Relaxed structures from a DFT study of SiMe2(NMe2)2 adsorbed on α-quartz SiO2(0001) with 9.7 geminal silanols per nm²

They can include metastable forms and reference structures, such as a clean host or a free molecule. Learned potentials proposed many of the starting structures, and made any amorphous part.

A slab (C6H46N2O84Si36), relaxed in r2SCAN+rVV10 with the first 56 atoms held:
174
Lattice="12.8783 0 0 -6.4392 11.153 0 0 0 30" pbc="T T F"
O 4.898 0.035 5
H 0.004 0.703 5.009
O 0.299 1.628 5
H 8.283 2.296 5.009
O 8.578 3.221 5
H 3.683 3.89 5.009
O 3.978 4.815 5
H -0.916 5.483 5.009
O -0.621 6.408 5
H 7.363 7.076 5.009
O 7.658 8.001 5
H 2.764 8.669 5.009
O 3.058 9.595 5
H -1.836 10.263 5.009
H 6.634 0.006 5.192
H 2.035 1.599 5.192
H 10.314 3.192 5.192
H 5.714 4.786 5.192
H 1.115 6.379 5.192
H -3.485 7.972 5.192
H 4.794 9.565 5.192
O 7.541 0.274 5.441
O 2.942 1.867 5.441
O -1.658 3.46 5.441
O 6.621 5.053 5.441
O 2.022 6.647 5.441
O -2.578 8.24 5.441
O 5.701 9.833 5.441
Si 4.106 0.968 6.098
Si -0.493 2.562 6.098
Si 7.786 4.155 6.098
Si 3.187 5.748 6.098
Si -1.413 7.341 6.098
Si 6.866 8.935 6.098
Si 2.267 10.528 6.098
O 9.677 0.513 6.697
O 5.077 2.107 6.697
O 0.478 3.7 6.697
O 8.757 5.293 6.697
O 4.157 6.887 6.697
O -0.442 8.48 6.697
O -5.042 10.073 6.697
O -0.869 1.538 7.291
O 7.41 3.131 7.291
O 2.81 4.724 7.291
O -1.789 6.317 7.291
O 6.49 7.911 7.291
O 1.891 9.504 7.291
O -2.709 11.097 7.291
Si 10.744 0.739 7.89
Si 6.144 2.333 7.89
Si 1.545 3.926 7.89
Si -3.054 5.519 7.89
Si 5.224 7.113 7.89
Si 0.625 8.706 7.89
Si -3.974 10.299 7.89
O 6.651 0.912 8.455
O 2.01 2.507 8.496
O 10.297 4.107 8.503
O 5.69 5.689 8.482
O 1.094 7.285 8.482
O -3.508 8.88 8.488
O 4.783 10.477 8.494
O 10.061 1.577 9.09
O 5.468 3.16 9.1
O 0.864 4.76 9.094
O 9.136 6.364 9.092
O 4.558 7.953 9.101
O -0.064 9.536 9.087
O -4.656 11.132 9.095
Si 1.728 1.47 9.705
Si 10.023 3.065 9.709
Si 5.424 4.657 9.697
Si 0.824 6.253 9.694
Si -3.778 7.856 9.708
Si 4.515 9.447 9.71
Si -0.1 11.039 9.661
O 4.868 0.135 10.265
O 0.271 1.666 10.373
O 8.564 3.269 10.376
O 3.967 4.855 10.366
O -0.626 6.454 10.377
O 7.671 8.093 10.424
O 3.053 9.653 10.371
O 7.447 0.098 10.816
O 2.856 1.701 10.843
O -1.721 3.288 10.84
O 6.567 4.902 10.814
O 1.97 6.495 10.808
O -2.621 8.09 10.814
O 5.649 9.69 10.84
Si 4.189 1.016 11.434
Si -0.435 2.579 11.508
Si 7.858 4.21 11.484
Si 3.262 5.802 11.471
Si -1.331 7.402 11.481
Si 6.948 9.03 11.534
Si 2.322 10.591 11.469
O 5.244 2.123 11.949
O 9.792 0.571 11.958
O 0.642 3.662 12.027
O 8.938 5.293 11.995
O 4.344 6.887 11.969
O -0.258 8.492 11.985
O -4.887 10.126 12.085
O 3.833 0.097 12.704
O -0.9 1.73 12.801
O 7.388 3.388 12.795
O 2.799 4.984 12.784
O -1.788 6.582 12.798
O 6.47 8.177 12.825
O 1.894 9.758 12.791
Si 10.675 0.897 13.28
Si 6.13 2.481 13.257
Si 1.576 4.051 13.292
Si -3.032 5.669 13.284
Si 5.229 7.247 13.279
Si 0.651 8.847 13.278
Si -3.895 10.48 13.327
O 6.863 1.235 13.987
O 2.349 2.835 14.018
O -2.294 4.44 14.029
O 5.981 6.002 13.992
O 1.391 7.593 13.989
H 2.035 1.893 14.143
H -3.622 8.304 14.137
O -3.22 9.193 14.058
H 4.413 9.871 14.106
O 4.772 10.777 14.091
H 6.465 0.359 14.153
H 8.817 1.698 14.228
O 9.771 1.896 14.222
H 4.232 3.194 14.215
H 10.181 3.552 14.163
H 5.571 5.13 14.163
H 7.951 6.379 14.241
H 0.984 6.72 14.162
O 5.193 3.373 14.258
H -0.303 4.763 14.283
O 0.653 4.953 14.305
O 8.905 6.575 14.275
H 3.31 7.877 14.25
O 4.26 8.096 14.288
H -1.233 9.536 14.264
O -0.278 9.727 14.299
O 1.819 0.321 14.362
H 1.58 0.046 15.393
H -0.077 2.099 15.402
H 6.969 9.036 16.042
H 11.471 1.402 16.305
H 5.756 10.295 16.258
C -0.499 1.996 16.405
H 2.779 2.349 16.593
H -3.653 9.399 16.687
C 6.655 9.86 16.691
H -0.785 2.991 16.752
N -5.154 10.868 16.761
C -3.926 10.263 17.296
H -3.105 10.978 17.254
Si 0.782 1.262 17.527
C 2.314 2.314 17.581
H 6.425 9.449 17.681
H 2.038 3.337 17.847
H 3.069 1.98 18.294
H -4.054 9.928 18.332
H 11.004 1.017 18.493
N 0.137 1.036 19.102
C 11.611 0.803 19.371
H 4.978 10.917 19.672
H 2.015 0.972 20.045
H 11.262 1.45 20.186
C 0.965 0.782 20.264
H -5.564 10.895 20.612
H 0.674 1.432 21.1

A slab (C6H46N2O84Si36), relaxed in r2SCAN+rVV10 with the first 56 atoms held:
174
Lattice="12.8783 0 0 -6.4392 11.153 0 0 0 30" pbc="T T F"
O 4.898 0.035 5
H 0.004 0.703 5.009
O 0.299 1.628 5
H 8.283 2.296 5.009
O 8.578 3.221 5
H 3.683 3.89 5.009
O 3.978 4.815 5
H -0.916 5.483 5.009
O -0.621 6.408 5
H 7.363 7.076 5.009
O 7.658 8.001 5
H 2.764 8.669 5.009
O 3.058 9.595 5
H -1.836 10.263 5.009
H 6.634 0.006 5.192
H 2.035 1.599 5.192
H 10.314 3.192 5.192
H 5.714 4.786 5.192
H 1.115 6.379 5.192
H -3.485 7.972 5.192
H 4.794 9.565 5.192
O 7.541 0.274 5.441
O 2.942 1.867 5.441
O -1.658 3.46 5.441
O 6.621 5.053 5.441
O 2.022 6.647 5.441
O -2.578 8.24 5.441
O 5.701 9.833 5.441
Si 4.106 0.968 6.098
Si -0.493 2.562 6.098
Si 7.786 4.155 6.098
Si 3.187 5.748 6.098
Si -1.413 7.341 6.098
Si 6.866 8.935 6.098
Si 2.267 10.528 6.098
O 9.677 0.513 6.697
O 5.077 2.107 6.697
O 0.478 3.7 6.697
O 8.757 5.293 6.697
O 4.157 6.887 6.697
O -0.442 8.48 6.697
O -5.042 10.073 6.697
O -0.869 1.538 7.291
O 7.41 3.131 7.291
O 2.81 4.724 7.291
O -1.789 6.317 7.291
O 6.49 7.911 7.291
O 1.891 9.504 7.291
O -2.709 11.097 7.291
Si 10.744 0.739 7.89
Si 6.144 2.333 7.89
Si 1.545 3.926 7.89
Si -3.054 5.519 7.89
Si 5.224 7.113 7.89
Si 0.625 8.706 7.89
Si -3.974 10.299 7.89
O 6.611 0.912 8.49
O 2.019 2.514 8.501
O 10.291 4.096 8.483
O 5.696 5.693 8.484
O 1.092 7.287 8.489
O -3.496 8.884 8.493
O 4.804 10.47 8.459
O 10.068 1.567 9.099
O 5.466 3.166 9.096
O 0.856 4.771 9.092
O 9.159 6.359 9.101
O 4.529 7.941 9.085
O -0.055 9.54 9.097
O -4.656 11.138 9.09
Si 1.745 1.472 9.707
Si 10.023 3.064 9.697
Si 5.425 4.66 9.695
Si 0.824 6.263 9.71
Si -3.762 7.853 9.709
Si 4.49 9.442 9.663
Si -0.109 11.033 9.701
O 3.022 9.688 10.277
O 4.873 0.078 10.366
O 0.286 1.676 10.373
O 8.566 3.261 10.364
O 3.974 4.859 10.375
O -0.603 6.505 10.43
O 7.652 8.058 10.368
O 7.458 0.118 10.837
O 2.88 1.699 10.838
O -1.713 3.306 10.816
O 6.569 4.898 10.813
O 1.982 6.494 10.816
O -2.63 8.098 10.84
O 5.6 9.65 10.816
Si 2.346 10.584 11.439
Si 4.167 0.989 11.503
Si -0.419 2.616 11.482
Si 7.862 4.203 11.474
Si 3.271 5.804 11.482
Si -1.332 7.439 11.54
Si 6.918 8.994 11.463
O 9.851 0.53 11.949
O -4.937 10.138 11.944
O 5.243 2.067 12.031
O 0.66 3.701 11.991
O 8.943 5.288 11.975
O 4.347 6.892 11.986
O -0.295 8.537 12.1
O 1.974 9.685 12.719
O 3.7 0.132 12.79
O -0.881 1.791 12.794
O 7.403 3.379 12.785
O 2.818 4.978 12.796
O -1.813 6.579 12.825
O 6.501 8.161 12.789
Si 10.74 0.883 13.257
Si 6.18 2.45 13.297
Si 1.572 4.066 13.28
Si -3.049 5.647 13.284
Si 5.257 7.25 13.277
Si 0.709 8.877 13.336
Si -4.037 10.44 13.259
O 6.957 1.234 14.019
O 2.304 2.83 14.02
O -2.291 4.404 13.995
O 5.999 5.996 13.988
O 1.419 7.581 14.018
O -3.465 9.153 14.023
O 5.036 10.788 13.98
H 1.015 6.695 14.119
H -3.873 8.271 14.094
H 0.551 0.072 14.235
O 1.506 0.263 14.234
H 6.621 0.316 14.194
H 8.847 1.588 14.234
H 1.899 1.946 14.157
H 10.179 3.532 14.169
H -0.318 4.784 14.245
H 5.591 5.123 14.165
H 4.634 9.914 14.153
O 9.807 1.774 14.263
H 4.309 3.158 14.306
O 5.263 3.358 14.31
O 0.637 4.976 14.275
H 7.905 6.267 14.253
O 8.855 6.487 14.297
H 3.374 7.937 14.261
O 4.329 8.131 14.298
O -0.011 9.839 14.409
H 4.133 0.049 15.374
H -0.335 9.501 15.357
H -0.8 7.164 15.615
H -2.365 7.917 15.942
H 5.325 0.998 16.248
C 4.409 0.412 16.363
C -1.388 7.7 16.367
H -4.397 10.349 16.525
H 1.196 8.053 16.592
H 3.627 1.087 16.718
N -0.7 8.947 16.733
H -4.691 8.624 16.777
H -1.514 7.034 17.228
C 0.622 8.655 17.301
C -4.457 9.572 17.285
H 1.171 9.578 17.481
Si -1.731 10.172 17.554
N -3.223 9.485 18.04
H -5.297 9.806 17.95
H 0.553 8.099 18.244
H 6.568 0.151 18.745
H -3.515 7.481 18.66
C -0.79 10.794 19.04
C -3.279 8.472 19.073
H 5.026 0.367 19.568
H -2.324 8.395 19.599
H -0.517 10.011 19.75
H -4.05 8.711 19.817

A slab (C6H46N2O84Si36), relaxed in r2SCAN+rVV10 with the first 56 atoms held:
174
Lattice="12.8783 0 0 -6.4392 11.153 0 0 0 30" pbc="T T F"
O 4.898 0.035 5
H 0.004 0.703 5.009
O 0.299 1.628 5
H 8.283 2.296 5.009
O 8.578 3.221 5
H 3.683 3.89 5.009
O 3.978 4.815 5
H -0.916 5.483 5.009
O -0.621 6.408 5
H 7.363 7.076 5.009
O 7.658 8.001 5
H 2.764 8.669 5.009
O 3.058 9.595 5
H -1.836 10.263 5.009
H 6.634 0.006 5.192
H 2.035 1.599 5.192
H 10.314 3.192 5.192
H 5.714 4.786 5.192
H 1.115 6.379 5.192
H -3.485 7.972 5.192
H 4.794 9.565 5.192
O 7.541 0.274 5.441
O 2.942 1.867 5.441
O -1.658 3.46 5.441
O 6.621 5.053 5.441
O 2.022 6.647 5.441
O -2.578 8.24 5.441
O 5.701 9.833 5.441
Si 4.106 0.968 6.098
Si -0.493 2.562 6.098
Si 7.786 4.155 6.098
Si 3.187 5.748 6.098
Si -1.413 7.341 6.098
Si 6.866 8.935 6.098
Si 2.267 10.528 6.098
O 9.677 0.513 6.697
O 5.077 2.107 6.697
O 0.478 3.7 6.697
O 8.757 5.293 6.697
O 4.157 6.887 6.697
O -0.442 8.48 6.697
O -5.042 10.073 6.697
O -0.869 1.538 7.291
O 7.41 3.131 7.291
O 2.81 4.724 7.291
O -1.789 6.317 7.291
O 6.49 7.911 7.291
O 1.891 9.504 7.291
O -2.709 11.097 7.291
Si 10.744 0.739 7.89
Si 6.144 2.333 7.89
Si 1.545 3.926 7.89
Si -3.054 5.519 7.89
Si 5.224 7.113 7.89
Si 0.625 8.706 7.89
Si -3.974 10.299 7.89
O 6.612 0.911 8.485
O 2.018 2.512 8.498
O 10.297 4.098 8.482
O 5.699 5.694 8.485
O 1.094 7.288 8.489
O -3.495 8.883 8.491
O 4.788 10.469 8.469
O 10.069 1.569 9.097
O 5.468 3.166 9.096
O 0.859 4.771 9.093
O 9.157 6.359 9.1
O 4.531 7.941 9.088
O -0.053 9.539 9.097
O -4.657 11.136 9.09
Si 1.743 1.471 9.704
Si 10.027 3.065 9.695
Si 5.428 4.66 9.696
Si 0.828 6.263 9.711
Si -3.761 7.854 9.708
Si 4.488 9.44 9.677
Si -0.104 11.033 9.698
O 3.026 9.668 10.317
O 4.876 0.079 10.362
O 0.284 1.674 10.368
O 8.568 3.267 10.357
O 3.976 4.859 10.372
O -0.599 6.505 10.429
O 7.658 8.065 10.372
O 7.467 0.123 10.828
O 2.879 1.699 10.833
O -1.713 3.305 10.819
O 6.57 4.897 10.816
O 1.986 6.494 10.816
O -2.626 8.096 10.835
O 5.61 9.657 10.816
Si 4.172 0.995 11.493
Si -0.418 2.613 11.48
Si 7.867 4.205 11.471
Si 3.276 5.803 11.481
Si -1.331 7.438 11.537
Si 6.928 9.005 11.468
Si 2.341 10.587 11.457
O 9.854 0.53 11.959
O 5.248 2.081 12.007
O 0.665 3.697 11.984
O 8.946 5.289 11.976
O 4.354 6.89 11.986
O -4.926 10.148 11.952
O -0.296 8.541 12.094
O 3.717 0.148 12.791
O -0.873 1.788 12.795
O 7.416 3.37 12.779
O 2.824 4.971 12.793
O -1.805 6.576 12.822
O 6.507 8.169 12.79
O 1.936 9.728 12.757
Si 10.751 0.88 13.263
Si 6.179 2.454 13.278
Si 1.579 4.056 13.272
Si -3.041 5.644 13.283
Si 5.265 7.254 13.275
Si 0.689 8.873 13.346
Si -4.004 10.432 13.258
O 6.939 1.226 14.003
O 2.317 2.816 14.002
O -2.281 4.401 13.991
O 6.01 6.002 13.986
O 1.432 7.574 13.988
O -3.395 9.128 13.963
O 5.046 10.784 13.984
H 1.031 6.689 14.098
H -3.826 8.262 14.086
H 6.575 0.336 14.221
H 8.864 1.584 14.248
H 1.917 1.934 14.159
H 10.189 3.529 14.17
H -0.309 4.771 14.241
H 5.602 5.129 14.156
H 4.64 9.912 14.161
H 0.595 0.035 14.278
O 1.549 0.224 14.27
O 9.821 1.774 14.271
H 4.306 3.18 14.268
O 5.261 3.371 14.281
O 0.647 4.959 14.274
H 7.915 6.272 14.256
O 8.868 6.482 14.302
H 3.376 7.937 14.251
O 4.33 8.132 14.292
O -0.063 9.789 14.442
H -0.453 9.408 15.321
H 4.35 0.064 15.603
H -0.477 6.916 15.715
H -2.173 7.378 15.918
H 5.257 1.498 16.1
H -3.842 9.397 16.311
C 4.483 0.789 16.41
C -1.2 7.357 16.404
H 3.541 1.348 16.52
H 1.282 8.361 16.481
N -0.779 8.72 16.755
H -1.255 6.696 17.281
C 0.604 8.717 17.26
C -3.63 9.155 17.353
H -3.847 8.095 17.502
H 0.895 9.733 17.532
N 4.872 0.123 17.64
Si -1.89 9.606 17.83
H -4.321 9.727 17.977
H 0.72 8.067 18.136
H 5.996 1.721 18.412
C 5.174 1.055 18.704
H 4.312 1.691 18.951
H 5.474 0.529 19.609
C -1.561 9.108 19.598
H -1.657 8.024 19.699
H -0.564 9.382 19.946
H -2.289 9.561 20.275

A slab (C6H46N2O84Si36), relaxed in r2SCAN+rVV10 with the first 56 atoms held:
174
Lattice="12.8783 0 0 -6.4392 11.153 0 0 0 30" pbc="T T F"
O 4.898 0.035 5
H 0.004 0.703 5.009
O 0.299 1.628 5
H 8.283 2.296 5.009
O 8.578 3.221 5
H 3.683 3.89 5.009
O 3.978 4.815 5
H -0.916 5.483 5.009
O -0.621 6.408 5
H 7.363 7.076 5.009
O 7.658 8.001 5
H 2.764 8.669 5.009
O 3.058 9.595 5
H -1.836 10.263 5.009
H 6.634 0.006 5.192
H 2.035 1.599 5.192
H 10.314 3.192 5.192
H 5.714 4.786 5.192
H 1.115 6.379 5.192
H -3.485 7.972 5.192
H 4.794 9.565 5.192
O 7.541 0.274 5.441
O 2.942 1.867 5.441
O -1.658 3.46 5.441
O 6.621 5.053 5.441
O 2.022 6.647 5.441
O -2.578 8.24 5.441
O 5.701 9.833 5.441
Si 4.106 0.968 6.098
Si -0.493 2.562 6.098
Si 7.786 4.155 6.098
Si 3.187 5.748 6.098
Si -1.413 7.341 6.098
Si 6.866 8.935 6.098
Si 2.267 10.528 6.098
O 9.677 0.513 6.697
O 5.077 2.107 6.697
O 0.478 3.7 6.697
O 8.757 5.293 6.697
O 4.157 6.887 6.697
O -0.442 8.48 6.697
O -5.042 10.073 6.697
O -0.869 1.538 7.291
O 7.41 3.131 7.291
O 2.81 4.724 7.291
O -1.789 6.317 7.291
O 6.49 7.911 7.291
O 1.891 9.504 7.291
O -2.709 11.097 7.291
Si 10.744 0.739 7.89
Si 6.144 2.333 7.89
Si 1.545 3.926 7.89
Si -3.054 5.519 7.89
Si 5.224 7.113 7.89
Si 0.625 8.706 7.89
Si -3.974 10.299 7.89
O 6.609 0.913 8.493
O 2.02 2.515 8.507
O 10.29 4.096 8.485
O 5.694 5.691 8.481
O 1.091 7.286 8.487
O -3.498 8.883 8.492
O 4.813 10.471 8.455
O 10.067 1.564 9.099
O 5.462 3.166 9.094
O 0.855 4.77 9.091
O 9.157 6.361 9.099
O 4.538 7.943 9.088
O -0.055 9.539 9.097
O -4.656 11.137 9.091
Si 1.744 1.471 9.711
Si 10.02 3.062 9.697
Si 5.422 4.66 9.693
Si 0.819 6.262 9.707
Si -3.763 7.854 9.71
Si 4.503 9.447 9.662
Si -0.11 11.031 9.704
O 3.032 9.696 10.268
O 4.872 0.073 10.371
O 0.283 1.674 10.373
O 8.559 3.255 10.36
O 3.97 4.862 10.373
O -0.61 6.498 10.421
O 7.657 8.065 10.38
O 7.459 0.113 10.839
O 2.875 1.688 10.847
O -1.719 3.301 10.819
O 6.566 4.899 10.809
O 1.975 6.496 10.814
O -2.627 8.1 10.836
O 5.612 9.662 10.815
Si 2.352 10.582 11.433
Si 4.166 0.981 11.509
Si -0.424 2.612 11.484
Si 7.859 4.203 11.467
Si 3.266 5.808 11.478
Si -1.332 7.435 11.533
Si 6.923 9.002 11.476
O 9.849 0.533 11.95
O 5.241 2.068 12.025
O 0.655 3.7 11.989
O 8.947 5.284 11.96
O 4.338 6.899 11.983
O -4.928 10.135 11.976
O -0.286 8.528 12.083
O 1.99 9.668 12.705
O 3.713 0.128 12.804
O -0.883 1.789 12.798
O 7.399 3.386 12.782
O 2.811 4.985 12.794
O -1.815 6.58 12.819
O 6.488 8.166 12.794
Si 10.736 0.882 13.26
Si 6.171 2.46 13.292
Si 1.566 4.07 13.276
Si -3.053 5.647 13.274
Si 5.245 7.253 13.277
Si 0.707 8.885 13.322
Si -4.021 10.438 13.288
O 6.932 1.247 14.035
O 2.304 2.84 14.018
O -2.295 4.404 13.987
O 5.989 5.997 13.982
O 1.398 7.6 14.04
O 5.024 10.786 13.989
H 6.62 0.304 14.133
H 0.999 6.711 14.117
H -3.86 8.257 14.101
O -3.471 9.149 14.065
H 8.84 1.595 14.227
H 1.908 1.95 14.159
H 10.173 3.532 14.161
H -0.328 4.788 14.239
H 5.582 5.124 14.158
H 7.887 6.267 14.216
H 4.619 9.914 14.157
H 0.585 0.082 14.284
O 1.537 0.277 14.261
O 9.8 1.776 14.262
H 4.289 3.184 14.268
O 5.245 3.37 14.296
O 0.628 4.978 14.271
O 8.838 6.484 14.274
H 3.357 7.935 14.26
O 4.313 8.124 14.303
O -0.031 9.874 14.349
H -0.228 9.703 15.39
H -0.94 7.079 15.475
H 4.698 0.218 16.011
H -2.492 7.387 16.228
H -2.615 9.877 16.341
C -1.464 7.085 16.433
H 1.148 6.379 16.462
H 6.998 0.448 16.663
C -1.841 10.544 16.721
H -1.489 6.06 16.811
H 2.573 7.358 16.84
N -0.559 9.827 16.824
C 1.722 6.817 17.276
H 1.454 10.211 17.302
C 0.494 10.726 17.316
Si -0.664 8.236 17.647
H -2.155 10.957 17.687
H 2.126 5.996 17.882
N 0.889 7.679 18.094
H 0.295 11.078 18.336
H -2.749 8.66 18.904
H 2.476 8.755 19
C -1.708 8.48 19.177
C 1.586 8.168 19.267
H -1.679 7.588 19.807
H -1.383 9.327 19.786
H 1.922 7.333 19.895
H 0.938 8.801 19.872

A slab (C6H46N2O84Si36), relaxed in r2SCAN+rVV10 with the first 56 atoms held:
174
Lattice="12.8783 0 0 -6.4392 11.153 0 0 0 30" pbc="T T F"
O 4.898 0.035 5
H 0.004 0.703 5.009
O 0.299 1.628 5
H 8.283 2.296 5.009
O 8.578 3.221 5
H 3.683 3.89 5.009
O 3.978 4.815 5
H -0.916 5.483 5.009
O -0.621 6.408 5
H 7.363 7.076 5.009
O 7.658 8.001 5
H 2.764 8.669 5.009
O 3.058 9.595 5
H -1.836 10.263 5.009
H 6.634 0.006 5.192
H 2.035 1.599 5.192
H 10.314 3.192 5.192
H 5.714 4.786 5.192
H 1.115 6.379 5.192
H -3.485 7.972 5.192
H 4.794 9.565 5.192
O 7.541 0.274 5.441
O 2.942 1.867 5.441
O -1.658 3.46 5.441
O 6.621 5.053 5.441
O 2.022 6.647 5.441
O -2.578 8.24 5.441
O 5.701 9.833 5.441
Si 4.106 0.968 6.098
Si -0.493 2.562 6.098
Si 7.786 4.155 6.098
Si 3.187 5.748 6.098
Si -1.413 7.341 6.098
Si 6.866 8.935 6.098
Si 2.267 10.528 6.098
O 9.677 0.513 6.697
O 5.077 2.107 6.697
O 0.478 3.7 6.697
O 8.757 5.293 6.697
O 4.157 6.887 6.697
O -0.442 8.48 6.697
O -5.042 10.073 6.697
O -0.869 1.538 7.291
O 7.41 3.131 7.291
O 2.81 4.724 7.291
O -1.789 6.317 7.291
O 6.49 7.911 7.291
O 1.891 9.504 7.291
O -2.709 11.097 7.291
Si 10.744 0.739 7.89
Si 6.144 2.333 7.89
Si 1.545 3.926 7.89
Si -3.054 5.519 7.89
Si 5.224 7.113 7.89
Si 0.625 8.706 7.89
Si -3.974 10.299 7.89
O 6.614 0.913 8.488
O 2.017 2.507 8.488
O 10.294 4.099 8.487
O 5.693 5.691 8.483
O 1.105 7.286 8.477
O -3.504 8.88 8.488
O 4.78 10.472 8.482
O 10.067 1.57 9.096
O 5.461 3.167 9.094
O 0.866 4.761 9.094
O 9.145 6.356 9.094
O 4.55 7.948 9.097
O -0.052 9.54 9.098
O -4.651 11.136 9.096
Si 1.751 1.476 9.703
Si 10.024 3.064 9.699
Si 5.423 4.662 9.698
Si 0.83 6.258 9.692
Si -3.772 7.848 9.703
Si 4.514 9.443 9.699
Si -0.09 11.034 9.703
O 4.9 0.088 10.386
O 0.301 1.686 10.385
O 8.565 3.258 10.365
O 3.974 4.873 10.38
O -0.624 6.475 10.357
O 7.657 8.055 10.385
O 3.062 9.652 10.377
O 7.495 0.118 10.819
O 2.897 1.713 10.819
O -1.713 3.301 10.82
O 6.57 4.897 10.812
O 1.967 6.495 10.816
O -2.628 8.088 10.821
O 5.658 9.685 10.815
Si 4.192 1.032 11.493
Si -0.413 2.627 11.491
Si 7.868 4.212 11.471
Si 3.264 5.817 11.486
Si -1.327 7.405 11.477
Si 6.95 9.002 11.491
Si 2.354 10.591 11.486
O 9.86 0.534 11.994
O 5.263 2.126 11.998
O 0.65 3.728 11.996
O 8.954 5.299 11.951
O 4.328 6.919 11.988
O -0.261 8.499 11.995
O -4.856 10.092 12
O 3.737 0.21 12.808
O -0.863 1.8 12.805
O 7.422 3.4 12.796
O 2.813 4.992 12.801
O -1.766 6.553 12.777
O 6.488 8.181 12.804
O 1.905 9.759 12.797
Si 10.767 0.892 13.291
Si 6.176 2.493 13.289
Si 1.563 4.086 13.288
Si -3.028 5.663 13.253
Si 5.238 7.272 13.283
Si 0.648 8.865 13.286
Si -3.948 10.453 13.295
O 6.919 1.25 14.009
O 2.306 2.836 13.998
O -2.311 4.411 13.986
O 5.98 6.016 13.98
O 1.378 7.62 14.015
O -3.204 9.208 14.012
O 5.069 10.797 14.006
H 6.514 0.376 14.185
H 1.897 1.967 14.187
H 10.155 3.543 14.167
H 5.576 5.144 14.166
H 7.961 6.364 14.224
O 8.909 6.584 14.22
H 0.965 6.754 14.205
H -3.609 8.335 14.191
H 4.66 9.93 14.199
O 1.566 0.199 14.302
H 8.885 1.592 14.292
O 9.839 1.788 14.298
H 4.296 3.196 14.288
O 5.25 3.394 14.294
H -0.312 4.79 14.294
O 0.642 4.982 14.301
H 3.362 7.968 14.293
O 4.316 8.162 14.3
H -1.221 9.586 14.293
O -0.268 9.79 14.278
H -5.825 11.149 14.304
H -1.487 7.476 15.394
H 8.133 4.158 15.766
H 7.506 7.834 15.907
H -1.918 5.904 16.088
H 7.035 5.438 16.308
C -1.532 6.893 16.329
C 7.755 4.697 16.652
H -0.498 6.786 16.688
H -1.866 9.53 16.846
C 7.542 7.937 16.992
H 10.226 3.761 17.118
H 7.679 9.001 17.209
H 7.214 3.96 17.263
N -2.359 7.525 17.327
N 8.827 5.318 17.388
H 6.565 7.651 17.391
C -1.871 8.835 17.7
Si -3.935 6.985 17.793
C 9.772 4.359 17.921
H -0.844 8.782 18.083
H -2.3 4.869 18.451
H -2.494 9.275 18.48
H 9.293 3.659 18.62
C -4.089 7.258 19.64
H -4.002 8.307 19.93
H 7.813 6.908 19.986
H -3.323 6.702 20.186
